Relaxed structures from a DFT study of F on C's site next to P on Si's site in SiC (P63mc)

They can include metastable forms and reference structures, such as a clean host or a free molecule. Learned potentials proposed many of the starting structures, and made any amorphous part.

A periodic cell (C199FPSi199, charge +1, net moment 1 μB), relaxed in r2SCAN:
400
Lattice="15.3894 0 0 -7.6947 13.3276 0 0 0 20.1543" pbc="T T T"
Si 3.073 0 -0.002
Si 6.15 0 0.001
Si 4.614 2.667 -0.001
Si 7.69 2.667 -0.002
Si 3.075 5.332 -0.002
Si 6.153 5.332 -0.001
Si -1.541 7.998 -0.001
Si 10.77 7.999 -0.001
Si -3.081 10.664 0.002
Si -0.004 10.662 -0.001
C 3.068 0.002 1.897
C 6.145 0.001 1.893
C 9.222 0.002 1.885
C 12.291 0.003 1.869
C 15.375 0.004 1.889
C 1.54 2.671 1.878
C 4.611 2.666 1.891
C 7.689 2.667 1.889
C 10.765 2.668 1.884
C 13.838 2.674 1.876
C -0.003 5.332 1.889
C 3.074 5.331 1.891
C 6.152 5.332 1.889
C 9.229 5.333 1.889
C 12.305 5.336 1.886
C -1.543 7.998 1.89
C 1.535 7.996 1.888
C 4.612 7.994 1.887
C 7.69 7.998 1.889
C 10.767 8.001 1.89
C -3.084 10.666 1.894
C -0.006 10.662 1.889
C 3.071 10.661 1.884
C 6.147 10.65 1.869
C 9.227 10.667 1.896
Si -0.006 1.805 2.476
Si 3.074 1.781 2.518
Si 6.151 1.778 2.52
Si 9.226 1.778 2.515
Si 12.301 1.78 2.504
Si 1.537 4.445 2.519
Si 4.614 4.444 2.52
Si 7.69 4.444 2.519
Si 10.767 4.446 2.515
Si -1.546 4.452 2.51
Si -3.083 7.113 2.517
Si -0.004 7.11 2.519
Si 3.073 7.108 2.518
Si 6.151 7.108 2.518
Si 9.229 7.11 2.519
Si -4.621 9.775 2.522
Si -1.544 9.775 2.521
Si 1.532 9.772 2.517
Si 4.607 9.769 2.512
Si 7.687 9.772 2.515
Si -6.162 12.44 2.509
Si -3.086 12.441 2.527
Si -0.01 12.439 2.517
Si 3.06 12.437 2.506
Si 6.118 12.422 2.464
C 6.104 12.42 4.348
C -0.01 1.809 4.376
C 3.074 1.779 4.42
C 6.151 1.778 4.417
C 9.227 1.777 4.413
C 12.302 1.779 4.406
C 1.536 4.435 4.425
C 4.615 4.444 4.417
C 7.692 4.444 4.416
C 10.768 4.446 4.413
C -1.546 4.453 4.408
C -3.083 7.114 4.413
C -0.003 7.106 4.416
C 3.073 7.106 4.414
C 6.153 7.11 4.415
C 9.23 7.112 4.415
C -4.627 9.782 4.419
C -1.547 9.776 4.418
C 1.532 9.772 4.414
C 4.609 9.772 4.411
C 7.687 9.777 4.416
C -3.098 12.445 4.431
C -0.014 12.438 4.413
C 3.054 12.435 4.404
C -6.19 12.457 4.454
Si 15.315 0.024 4.766
Si 6.149 0.003 5.043
Si 9.215 0 5.033
Si 12.271 -0.001 5.011
Si 1.544 2.66 5.042
Si 4.62 2.671 5.043
Si 7.69 2.669 5.039
Si 10.76 2.671 5.034
Si 13.829 2.687 5.015
Si -0.002 5.331 5.038
Si 3.079 5.332 5.041
Si 6.155 5.333 5.039
Si 9.229 5.335 5.038
Si 12.303 5.34 5.034
Si -1.542 7.997 5.039
Si 1.536 7.995 5.038
Si 4.612 7.993 5.038
Si 7.691 7.995 5.04
Si 10.768 7.999 5.04
Si -3.085 10.664 5.045
Si -0.006 10.661 5.039
Si 3.069 10.658 5.035
Si 6.146 10.655 5.029
Si 3.068 0.017 5.058
Si 9.221 10.655 5.051
F 14.756 0.239 6.425
C 6.165 0.001 6.93
C -1.554 2.694 6.915
C 4.628 2.671 6.933
C 7.696 2.668 6.929
C 10.765 2.67 6.926
C -3.079 5.339 6.924
C 0.008 5.318 6.928
C 3.084 5.334 6.929
C 6.159 5.334 6.929
C 9.234 5.334 6.928
C -4.607 7.986 6.928
C -1.536 7.994 6.928
C 1.538 7.993 6.928
C 4.614 7.991 6.926
C 7.697 7.998 6.929
C -6.12 10.632 6.931
C -3.075 10.667 6.933
C -0.001 10.659 6.928
C 3.075 10.66 6.925
C 6.141 10.653 6.921
C 1.519 13.324 6.923
C 4.551 13.326 6.916
C 3.111 0.029 6.964
C 1.574 2.649 6.955
P 1.609 0.888 7.606
Si 4.653 0.903 7.576
Si 7.692 0.891 7.561
Si 10.724 0.893 7.559
Si 13.643 0.992 7.564
Si 0.009 3.546 7.569
Si 3.103 3.566 7.57
Si 6.164 3.561 7.562
Si 9.229 3.561 7.559
Si 12.291 3.581 7.559
Si -1.535 6.218 7.56
Si 1.545 6.218 7.56
Si 4.621 6.221 7.561
Si 7.697 6.222 7.56
Si 10.774 6.22 7.56
Si -3.074 8.882 7.562
Si 0.002 8.883 7.559
Si 3.077 8.881 7.558
Si 6.151 8.877 7.56
Si 9.248 8.864 7.567
Si 7.722 11.383 7.64
Si -4.608 11.548 7.576
Si 1.535 11.547 7.559
Si 4.609 11.544 7.561
Si -1.533 11.552 7.563
C 13.87 0.877 9.402
C 1.596 0.906 9.459
C 4.639 0.893 9.464
C 7.703 0.89 9.456
C 10.776 0.888 9.452
C 0.014 3.548 9.456
C 3.094 3.561 9.459
C 6.164 3.557 9.457
C 9.239 3.555 9.454
C 12.318 3.551 9.451
C -1.533 6.216 9.454
C 1.545 6.218 9.454
C 4.623 6.221 9.456
C 7.7 6.22 9.455
C 10.779 6.216 9.455
C -3.072 8.883 9.457
C 0.004 8.884 9.454
C 3.081 8.883 9.453
C 6.158 8.882 9.454
C 9.245 8.877 9.459
C 1.543 11.55 9.454
C 4.624 11.544 9.453
C 7.708 11.519 9.498
C -4.611 11.551 9.465
C -1.533 11.551 9.458
Si -7.668 13.316 10.05
Si 3.118 -0.001 10.096
Si -1.526 2.671 10.073
Si 1.565 2.683 10.091
Si 4.631 2.67 10.087
Si 7.701 2.667 10.081
Si 10.775 2.666 10.08
Si -3.072 5.331 10.081
Si 0.007 5.333 10.079
Si 3.087 5.337 10.083
Si 6.162 5.333 10.081
Si 9.238 5.331 10.08
Si -4.608 7.991 10.084
Si -1.533 7.995 10.08
Si 1.542 7.996 10.079
Si 4.62 7.996 10.081
Si 7.7 7.995 10.081
Si -6.137 10.643 10.104
Si 6.155 10.646 10.097
Si -3.068 10.658 10.084
Si 0.005 10.66 10.08
Si 3.079 10.657 10.079
Si -1.523 13.326 10.086
Si 1.542 13.325 10.082
Si 4.616 13.314 10.072
C 0.01 0.004 11.944
C 3.089 -0.001 11.975
C 6.164 -0.001 11.972
C 9.239 -0.001 11.967
C 12.322 0.001 11.955
C -1.533 2.659 11.956
C 1.547 2.666 11.97
C 4.624 2.667 11.972
C 7.7 2.666 11.968
C 10.777 2.665 11.965
C -3.073 5.329 11.966
C 0.005 5.329 11.966
C 3.083 5.332 11.969
C 6.16 5.332 11.969
C 9.238 5.331 11.967
C -4.61 7.994 11.971
C -1.534 7.994 11.967
C 1.543 7.996 11.967
C 4.62 7.997 11.969
C 7.699 7.996 11.969
C -6.144 10.657 11.982
C -3.071 10.66 11.971
C 0.005 10.661 11.968
C 3.082 10.661 11.966
C 6.157 10.659 11.976
Si 0.008 1.776 12.593
Si 3.087 1.778 12.603
Si 6.163 1.777 12.602
Si 9.237 1.777 12.598
Si 12.315 1.777 12.593
Si -1.534 4.441 12.594
Si 1.545 4.445 12.601
Si 4.622 4.444 12.602
Si 7.699 4.443 12.6
Si 10.776 4.443 12.598
Si -3.072 7.106 12.6
Si 0.004 7.108 12.598
Si 3.081 7.109 12.6
Si 6.159 7.108 12.6
Si 9.238 7.107 12.6
Si -4.607 9.769 12.607
Si -1.533 9.771 12.6
Si 1.542 9.772 12.598
Si 4.618 9.771 12.603
Si 7.7 9.771 12.603
Si -6.148 12.438 12.596
Si -3.068 12.436 12.605
Si 0.006 12.437 12.601
Si 3.083 12.438 12.594
Si 6.164 12.439 12.591
C 0.003 1.776 14.487
C 3.081 1.777 14.495
C 6.159 1.776 14.495
C 9.236 1.777 14.492
C 12.314 1.777 14.487
C -1.536 4.44 14.488
C 1.542 4.443 14.493
C 4.619 4.443 14.495
C 7.697 4.443 14.494
C 10.775 4.443 14.491
C -3.075 7.107 14.494
C 0.002 7.107 14.492
C 3.079 7.108 14.493
C 6.158 7.108 14.494
C 9.236 7.108 14.494
C -4.612 9.772 14.499
C -1.536 9.772 14.495
C 1.541 9.773 14.493
C 4.618 9.773 14.495
C 7.697 9.773 14.495
C -6.154 12.44 14.49
C -3.074 12.438 14.497
C 0.003 12.438 14.494
C 3.082 12.439 14.488
C 6.16 12.441 14.486
Si 0.003 0.001 15.113
Si 3.081 0 15.117
Si 6.159 0 15.119
Si 9.236 0 15.114
Si 12.314 0 15.111
Si -1.537 2.665 15.112
Si 1.541 2.666 15.115
Si 4.62 2.666 15.118
Si 7.697 2.666 15.117
Si 10.774 2.666 15.113
Si -3.076 5.33 15.114
Si 0.002 5.331 15.115
Si 3.08 5.332 15.117
Si 6.158 5.331 15.117
Si 9.235 5.331 15.116
Si -4.614 7.995 15.119
Si -1.537 7.996 15.117
Si 1.54 7.996 15.116
Si 4.618 7.996 15.117
Si 7.697 7.996 15.117
Si -6.153 10.662 15.116
Si -3.074 10.661 15.12
Si 0.002 10.661 15.117
Si 3.079 10.662 15.115
Si 6.158 10.662 15.113
C 0 0.001 17.002
C 3.077 0 17.006
C 6.155 0 17.007
C 9.232 0 17.003
C 12.311 0.001 17
C -1.54 2.666 17.001
C 1.539 2.666 17.004
C 4.617 2.665 17.006
C 7.694 2.666 17.005
C 10.772 2.666 17.001
C -3.078 5.332 17.003
C -0.001 5.332 17.003
C 3.077 5.332 17.005
C 6.156 5.331 17.006
C 9.234 5.332 17.005
C -4.617 7.997 17.008
C -1.539 7.997 17.006
C 1.538 7.997 17.005
C 4.616 7.996 17.004
C 7.695 7.997 17.005
C -6.156 10.663 17.005
C -3.078 10.662 17.009
C -0.001 10.662 17.006
C 3.076 10.662 17.003
C 6.155 10.663 17.002
Si 1.538 0.889 17.632
Si 4.616 0.889 17.636
Si 7.693 0.889 17.635
Si 10.769 0.89 17.628
Si 13.849 0.889 17.628
Si -0.001 3.555 17.63
Si 3.078 3.555 17.632
Si 6.155 3.555 17.635
Si 9.232 3.555 17.633
Si 12.309 3.555 17.629
Si -1.54 6.22 17.634
Si 1.538 6.22 17.634
Si 4.616 6.219 17.635
Si 7.694 6.22 17.635
Si 10.772 6.22 17.635
Si -3.078 8.885 17.637
Si -0.001 8.885 17.635
Si 3.077 8.885 17.633
Si 6.155 8.883 17.63
Si 9.233 8.886 17.635
Si -4.617 11.551 17.636
Si -1.54 11.551 17.637
Si 1.537 11.551 17.633
Si 4.614 11.55 17.629
Si 7.694 11.551 17.631
C 1.535 0.89 19.53
C 4.611 0.889 19.534
C 7.688 0.89 19.531
C 10.764 0.891 19.523
C 13.845 0.89 19.526
C -0.003 3.556 19.527
C 3.077 3.556 19.528
C 6.152 3.555 19.532
C 9.229 3.556 19.529
C 12.305 3.557 19.525
C -1.541 6.221 19.531
C 1.537 6.22 19.53
C 4.614 6.219 19.531
C 7.692 6.22 19.531
C 10.769 6.222 19.531
C -3.081 8.887 19.534
C -0.003 8.886 19.531
C 3.075 8.885 19.529
C 6.152 8.881 19.524
C 9.23 8.888 19.533
C -4.62 11.552 19.534
C -1.543 11.551 19.533
C 1.535 11.551 19.529
C 4.612 11.55 19.524
C 7.691 11.551 19.529
Si 9.226 0.001 20.148
Si 12.3 0.002 20.136
Si 15.384 0.001 20.141
Si 1.539 2.67 20.142
Si 10.766 2.668 20.147
Si 13.843 2.67 20.139
Si 12.307 5.334 20.149
Si 3.073 10.661 20.148
Si 6.15 10.656 20.138
Si -0.002 5.333 20.151
Si 9.23 5.333 20.152
Si 1.536 7.997 20.152
Si 4.613 7.995 20.15
Si 7.691 7.997 20.151
Si 9.23 10.664 20.152

A periodic cell (C199FPSi199), relaxed in r2SCAN:
400
Lattice="15.3894 0 0 -7.6947 13.3276 0 0 0 20.1543" pbc="T T T"
Si 6.153 0.001 0.001
Si 7.694 2.667 -0.001
Si -0.003 5.332 -0.002
Si 6.155 5.332 -0.001
Si 9.232 5.333 0
Si 12.307 5.334 -0.001
Si -1.542 7.997 0.004
Si 1.535 7.996 0
Si 10.769 7.999 0.004
Si -3.082 10.664 0.004
Si -0.005 10.662 0.002
C 1.557 2.682 1.846
C 13.83 2.681 1.847
C 6.144 10.641 1.85
C 3.082 0.007 1.873
C 6.15 0.002 1.892
C 9.224 0 1.884
C 12.286 0.004 1.851
C 15.379 0.006 1.873
C 4.619 2.669 1.886
C 7.693 2.667 1.889
C 10.768 2.667 1.883
C -0.004 5.329 1.891
C 3.077 5.332 1.888
C 6.155 5.333 1.889
C 9.231 5.333 1.89
C 12.305 5.335 1.89
C -1.546 7.997 1.894
C 1.532 7.994 1.89
C 4.611 7.992 1.885
C 7.69 7.998 1.887
C 10.766 8.002 1.895
C -3.087 10.666 1.897
C -0.009 10.661 1.891
C 3.068 10.658 1.882
C 9.227 10.661 1.875
Si -0.001 1.836 2.421
Si 6.105 12.411 2.432
Si 3.079 1.784 2.505
Si 6.156 1.779 2.52
Si 9.231 1.776 2.518
Si 12.308 1.776 2.502
Si -1.548 4.444 2.518
Si 1.54 4.446 2.516
Si 4.617 4.446 2.52
Si 7.693 4.444 2.521
Si 10.769 4.443 2.52
Si -3.086 7.111 2.526
Si -0.007 7.106 2.524
Si 3.073 7.107 2.519
Si 6.152 7.109 2.519
Si 9.228 7.11 2.522
Si -4.628 9.779 2.529
Si -1.549 9.774 2.526
Si 1.529 9.77 2.519
Si 4.605 9.767 2.511
Si 7.686 9.775 2.51
Si -6.138 12.434 2.469
Si -3.082 12.444 2.525
Si -0.007 12.438 2.52
Si 3.063 12.435 2.509
C 0.008 1.847 4.27
C 6.103 12.405 4.293
C 3.083 1.785 4.406
C 6.158 1.779 4.416
C 9.235 1.774 4.413
C 12.315 1.767 4.4
C -1.547 4.432 4.42
C 1.541 4.436 4.422
C 4.619 4.446 4.415
C 7.695 4.444 4.416
C 10.77 4.438 4.415
C -3.092 7.111 4.422
C -0.011 7.099 4.42
C 3.07 7.105 4.414
C 6.152 7.111 4.415
C 9.226 7.112 4.417
C -4.648 9.796 4.432
C -1.558 9.775 4.422
C 1.523 9.767 4.414
C 4.603 9.768 4.407
C 7.682 9.781 4.408
C -0.009 12.437 4.415
C 3.064 12.431 4.404
C -6.164 12.46 4.373
C -3.095 12.45 4.429
Si 15.339 0.039 4.562
Si 3.064 0.025 5.046
Si 6.154 0.004 5.044
Si 13.856 2.645 5.038
Si 1.543 2.653 5.023
Si 4.626 2.672 5.041
Si 7.7 2.667 5.04
Si 10.778 2.659 5.037
Si -0.006 5.318 5.044
Si 3.079 5.331 5.042
Si 6.158 5.335 5.04
Si 9.234 5.332 5.039
Si 12.307 5.327 5.043
Si -1.551 7.994 5.044
Si 1.528 7.989 5.04
Si 4.608 7.994 5.04
Si 7.688 8.004 5.04
Si 10.757 8.01 5.046
Si -3.099 10.67 5.05
Si -0.014 10.659 5.041
Si 3.063 10.654 5.036
Si 6.142 10.657 5.029
Si 1.533 13.323 5.038
Si 4.605 13.315 5.018
Si 9.19 10.697 5.06
F 15.04 0.29 6.129
C 6.174 0.004 6.931
C 13.896 2.545 6.945
C 1.585 2.64 6.948
C 4.64 2.676 6.93
C 7.71 2.667 6.929
C 10.788 2.651 6.925
C 0.002 5.295 6.933
C 3.084 5.329 6.929
C 6.165 5.338 6.929
C 9.24 5.332 6.928
C 12.32 5.308 6.931
C -1.55 7.99 6.932
C 1.525 7.98 6.929
C 4.604 7.984 6.928
C 7.69 8.01 6.928
C 10.752 8.023 6.934
C 3.048 10.64 6.925
C 6.109 10.631 6.915
C -3.106 10.68 6.938
C -0.018 10.656 6.93
C 1.541 13.319 6.927
C 4.599 13.288 6.905
C 3.114 0.048 6.96
C 9.143 10.78 6.952
Si 4.588 11.522 7.549
Si 13.89 0.641 7.649
Si 4.657 0.908 7.571
Si 7.71 0.888 7.56
Si 10.785 0.871 7.55
Si 0.002 3.5 7.568
Si 12.351 3.5 7.558
Si 3.104 3.559 7.564
Si 6.176 3.563 7.56
Si 9.253 3.552 7.557
Si -1.536 6.203 7.559
Si 1.536 6.202 7.56
Si 4.619 6.218 7.56
Si 7.704 6.23 7.559
Si 10.775 6.223 7.56
Si -3.09 8.894 7.562
Si -0.01 8.878 7.559
Si 3.064 8.87 7.557
Si 6.14 8.882 7.553
Si 9.199 8.946 7.565
Si 1.526 11.542 7.557
Si -4.654 11.578 7.577
Si -1.55 11.555 7.563
P 1.617 0.902 7.65
Si 7.499 11.667 7.705
C 1.604 0.915 9.503
C 4.643 0.894 9.463
C 7.709 0.889 9.456
C 10.785 0.88 9.451
C 13.859 0.882 9.519
C 0.015 3.54 9.465
C 12.326 3.544 9.455
C 3.096 3.562 9.458
C 6.17 3.558 9.456
C 9.247 3.553 9.453
C -1.533 6.214 9.454
C 1.542 6.214 9.456
C 4.624 6.22 9.456
C 7.703 6.224 9.454
C 10.78 6.22 9.454
C -3.077 8.888 9.457
C -0.001 8.882 9.455
C 3.076 8.879 9.454
C 6.153 8.885 9.455
C 9.235 8.893 9.459
C 1.538 11.546 9.454
C 4.617 11.543 9.455
C -4.62 11.561 9.472
C -1.538 11.552 9.458
C 7.696 11.525 9.559
Si 3.12 0.005 10.11
Si 6.174 0 10.083
Si -1.53 2.659 10.093
Si 1.567 2.687 10.106
Si 4.632 2.671 10.083
Si 7.708 2.666 10.077
Si 10.786 2.658 10.074
Si -3.072 5.324 10.073
Si 0.005 5.323 10.078
Si 3.087 5.336 10.08
Si 6.165 5.335 10.077
Si 9.241 5.331 10.075
Si -4.616 7.998 10.075
Si -1.538 7.993 10.077
Si 1.538 7.992 10.077
Si 4.618 7.997 10.078
Si 7.695 8.002 10.077
Si -6.151 10.656 10.11
Si -3.077 10.664 10.082
Si 0.001 10.659 10.078
Si 3.078 10.657 10.077
Si 6.148 10.651 10.111
Si -7.679 13.322 10.111
Si 1.55 13.324 10.076
Si 4.622 13.316 10.095
C 0.02 0.006 11.995
C 3.094 0 11.989
C 6.166 -0.001 11.972
C -1.53 2.668 11.981
C 1.549 2.672 11.986
C 4.626 2.668 11.972
C 7.703 2.666 11.966
C 10.78 2.662 11.965
C -3.073 5.328 11.965
C 0.004 5.33 11.969
C 3.083 5.333 11.97
C 6.162 5.333 11.967
C 9.239 5.331 11.965
C -4.614 7.997 11.967
C -1.537 7.995 11.966
C 1.54 7.994 11.967
C 4.618 7.997 11.969
C 7.698 7.999 11.968
C -6.142 10.659 11.994
C -3.073 10.661 11.972
C 0.002 10.66 11.968
C 3.078 10.659 11.969
C 6.15 10.657 11.992
C 1.546 13.325 11.967
C 4.62 13.321 11.981
Si 0.008 1.782 12.611
Si 3.089 1.78 12.608
Si 6.165 1.777 12.599
Si 9.241 1.775 12.595
Si 12.318 1.775 12.6
Si -1.535 4.443 12.601
Si 1.544 4.449 12.605
Si 4.623 4.446 12.599
Si 7.7 4.443 12.596
Si 10.777 4.441 12.594
Si -3.076 7.106 12.595
Si 0.001 7.107 12.596
Si 3.08 7.109 12.598
Si 6.159 7.11 12.597
Si 9.237 7.108 12.596
Si -4.609 9.77 12.608
Si -1.535 9.771 12.598
Si 1.54 9.771 12.597
Si 4.614 9.771 12.608
Si 7.699 9.773 12.606
Si -6.142 12.438 12.615
Si -3.065 12.436 12.608
Si 0.007 12.437 12.598
Si 3.081 12.434 12.602
Si 6.164 12.439 12.607
C 0.005 1.781 14.502
C 3.084 1.779 14.5
C 6.161 1.777 14.494
C 9.237 1.776 14.491
C 12.314 1.777 14.494
C -1.537 4.446 14.496
C 1.542 4.447 14.498
C 4.62 4.444 14.494
C 7.698 4.443 14.492
C 10.775 4.443 14.49
C -3.076 7.108 14.491
C 0.001 7.109 14.493
C 3.078 7.109 14.493
C 6.157 7.109 14.493
C 9.237 7.108 14.492
C -4.61 9.771 14.501
C -1.536 9.772 14.494
C 1.539 9.772 14.493
C 4.615 9.772 14.5
C 7.698 9.773 14.5
C -6.148 12.439 14.505
C -3.071 12.437 14.501
C 0.004 12.437 14.493
C 3.079 12.436 14.496
C 6.16 12.44 14.499
Si 0.004 0.001 15.118
Si 3.085 0 15.12
Si 6.161 -0.001 15.118
Si 9.235 -0.001 15.115
Si 12.313 0 15.114
Si -1.537 2.668 15.115
Si 1.543 2.669 15.118
Si 4.623 2.667 15.116
Si 7.699 2.666 15.114
Si 10.774 2.666 15.112
Si -3.077 5.333 15.114
Si 0.001 5.334 15.117
Si 3.081 5.334 15.116
Si 6.159 5.332 15.115
Si 9.237 5.331 15.114
Si -4.614 7.995 15.118
Si -1.538 7.996 15.116
Si 1.539 7.996 15.115
Si 4.617 7.995 15.116
Si 7.697 7.995 15.115
Si -6.151 10.66 15.119
Si -3.073 10.66 15.121
Si 0.001 10.661 15.116
Si 3.076 10.66 15.117
Si 6.157 10.661 15.116
C 0.001 0.001 17.004
C 3.082 0.001 17.007
C 6.158 0 17.006
C 9.231 0 17.003
C 12.309 0 17.001
C -1.541 2.668 17.002
C 1.542 2.668 17.004
C 4.621 2.667 17.003
C 7.696 2.666 17.004
C 10.77 2.667 16.999
C -3.079 5.334 17.003
C 0 5.334 17.004
C 3.079 5.334 17.003
C 6.157 5.332 17.004
C 9.235 5.332 17.004
C -4.616 7.996 17.007
C -1.54 7.997 17.006
C 1.537 7.996 17.005
C 4.615 7.995 17.003
C 7.696 7.995 17.003
C -6.154 10.661 17.007
C -3.076 10.662 17.009
C -0.001 10.662 17.006
C 3.074 10.661 17.004
C 6.155 10.661 17.003
Si 1.541 0.89 17.628
Si 4.62 0.891 17.633
Si 7.694 0.89 17.635
Si 10.768 0.891 17.627
Si 13.849 0.89 17.625
Si 0 3.558 17.628
Si 3.084 3.558 17.628
Si 6.158 3.556 17.634
Si 9.233 3.556 17.633
Si 12.307 3.558 17.627
Si -1.54 6.221 17.636
Si 1.539 6.22 17.635
Si 4.618 6.219 17.634
Si 7.696 6.219 17.634
Si 10.772 6.221 17.636
Si -3.078 8.885 17.638
Si -0.001 8.885 17.636
Si 3.076 8.884 17.634
Si 6.155 8.881 17.628
Si 9.234 8.883 17.634
Si 4.613 11.549 17.627
Si 7.694 11.55 17.628
Si -4.615 11.55 17.634
Si -1.539 11.551 17.638
Si 1.536 11.551 17.634
C 1.539 0.891 19.521
C 4.618 0.892 19.527
C 7.691 0.89 19.531
C 10.762 0.893 19.518
C 13.844 0.891 19.518
C -0.002 3.557 19.52
C 3.086 3.56 19.517
C 6.157 3.556 19.529
C 9.23 3.557 19.529
C 12.301 3.561 19.518
C -1.542 6.221 19.532
C 1.537 6.219 19.531
C 4.616 6.219 19.529
C 7.694 6.22 19.53
C 10.77 6.223 19.533
C -3.081 8.887 19.535
C -0.004 8.885 19.533
C 3.074 8.883 19.529
C 6.153 8.877 19.519
C 9.231 8.884 19.528
C 4.61 11.549 19.519
C 7.691 11.549 19.521
C -4.619 11.552 19.529
C -1.543 11.552 19.534
C 1.533 11.551 19.53
Si 3.081 0.004 20.139
Si 9.228 0.001 20.15
Si 12.297 0.003 20.127
Si 15.385 0.001 20.13
Si 1.548 2.676 20.124
Si 4.619 2.669 20.149
Si 10.767 2.668 20.147
Si 13.838 2.675 20.125
Si 4.613 7.994 20.15
Si 3.072 10.66 20.148
Si 6.149 10.65 20.127
Si 9.23 10.66 20.142
Si 3.078 5.332 20.151
Si 7.692 7.995 20.151
